Relaxed structures from a DFT study of NH3 adsorbed on Si-terminated Mo5Si3(110)

They can include metastable forms and reference structures, such as a clean host or a free molecule. Learned potentials proposed many of the starting structures, and made any amorphous part.

A slab (H3Mo30NSi24), relaxed in rev-vdW-DF2 with the first 21 atoms held:
58
Lattice="10.0396 0 0 -0.743 10.012 0 0 0 22.5" pbc="T T F"
Si 9.141 0.834 6
Si 7.344 2.503 6
Si 5.547 4.172 6
Si 3.75 5.84 6
Si 1.953 7.509 6
Si 0.156 9.178 6
Mo 6.842 0.161 7.01
Mo 1.4 1.508 7.01
Mo 3.248 3.498 7.01
Mo 7.846 4.845 7.01
Mo -0.346 6.835 7.01
Mo 4.251 8.183 7.01
Si 4.121 0.834 7.129
Si 0.527 4.172 7.129
Si 6.973 7.509 7.129
Mo 8.93 2.409 8.058
Mo 5.758 2.597 8.058
Mo 5.335 5.746 8.058
Mo 2.164 5.935 8.058
Mo 1.741 9.083 8.058
Mo 8.61 9.272 8.058
Mo 5.005 0.018 9.425
Si 0.777 0.836 9.364
Si 7.461 0.837 9.377
Mo 3.242 1.661 9.442
Mo 1.416 3.356 9.443
Si 3.866 4.162 9.397
Si 7.216 4.173 9.373
Mo -0.353 4.992 9.427
Mo 7.855 6.69 9.433
Si 0.282 7.501 9.376
Si 3.628 7.505 9.373
Mo 6.09 8.329 9.433
Mo 8.941 2.434 10.715
Mo 5.724 2.603 10.74
Mo 5.348 5.76 10.713
Mo 2.173 5.898 10.739
Mo 1.765 9.094 10.713
Mo 8.59 9.252 10.718
Mo 6.852 0.175 11.735
Mo 1.364 1.469 11.699
Mo 7.874 4.859 11.721
Mo -0.332 6.845 11.735
Mo 4.264 8.212 11.719
Si 4.131 0.824 11.819
Si 0.521 4.18 11.828
Si 6.975 7.512 11.848
Mo 3.257 3.503 11.915
Si 7.343 2.512 12.747
Si 1.96 7.508 12.745
Si 9.143 0.845 12.756
Si 5.609 4.23 12.77
Si 3.802 5.909 12.772
Si 0.166 9.179 12.753
N 2.897 3.037 14.153
H 1.986 2.598 14.329
H 3.621 2.397 14.497
H 2.95 3.9 14.707
